Relaxed surfaces of CaSb2O4 (C2/m)

Miller indices refer to the conventional cell with roughly a = 19.0 Å, b = 4.0 Å, c = 5.8 Å, beta = 95.0°. A slab's termination, or an adsorbate's site, needn't be the most stable one. Unless it was free, the lattice is the bulk crystal's, which may come from another functional.

A (100) slab (4 Ca, 16 O and 8 Sb atoms), relaxed in r2SCAN+rVV10:
28
Lattice="4.0882 0 0 0 5.9542 0 0 0 30.5907" pbc="T T F"
Sb 0 0.312 7.506
O 0 4.238 7.726
Sb 2.044 3.575 7.758
O 2.044 5.629 7.782
O 0 0.839 9.352
O 2.044 3.488 9.667
Ca 2.044 5.738 10.411
Ca 0 2.677 10.75
O 0 4.925 11.506
O 2.044 1.628 11.797
O 0 2.779 13.389
Sb 0 4.832 13.416
O 2.044 4.163 13.469
Sb 2.044 2.125 13.653
Sb 2.044 5.238 16.938
O 2.044 3.2 17.122
Sb 0 2.531 17.175
O 0 4.584 17.201
O 2.044 5.735 18.794
O 0 2.438 19.085
Ca 0 4.686 19.841
Ca 2.044 1.625 20.179
O 2.044 3.875 20.924
O 0 0.57 21.239
O 2.044 1.734 22.809
Sb 2.044 3.788 22.833
O 0 3.125 22.865
Sb 0 1.097 23.085

A (100) slab (6 Ca, 24 O and 12 Sb atoms), relaxed in r2SCAN+rVV10 with the first 14 atoms held:
42
Lattice="4.0882 0 0 0 5.9542 0 0 0 40.0203" pbc="T T F"
Sb 2.044 5.213 16.94
O 2.044 3.17 17.105
Sb 0 2.497 17.165
O 0 4.554 17.196
O 2.044 5.686 18.805
O 0 2.404 19.078
Ca 0 4.644 19.844
Ca 2.044 1.583 20.177
O 2.044 3.823 20.942
O 0 0.54 21.215
O 2.044 1.673 22.824
O 0 3.057 22.915
Sb 2.044 3.73 22.856
Sb 0 1.014 23.081
Sb 0 0.312 7.506
O 0 4.238 7.726
Sb 2.044 3.575 7.758
O 2.044 5.629 7.782
O 0 0.839 9.352
O 2.044 3.488 9.667
Ca 2.044 5.738 10.411
Ca 0 2.677 10.75
O 0 4.925 11.506
O 2.044 1.628 11.797
O 0 2.779 13.389
Sb 0 4.832 13.416
O 2.044 4.163 13.469
Sb 2.044 2.125 13.653
Sb 0 4.102 26.368
Sb 2.044 1.394 26.604
O 0 2.063 26.551
O 2.044 3.448 26.631
O 0 4.599 28.223
O 2.044 1.302 28.515
Ca 2.044 3.55 29.271
Ca 0 0.488 29.609
O 0 2.738 30.354
O 2.044 5.388 30.668
O 0 0.598 32.239
O 2.044 1.989 32.294
Sb 0 2.651 32.262
Sb 2.044 5.915 32.514
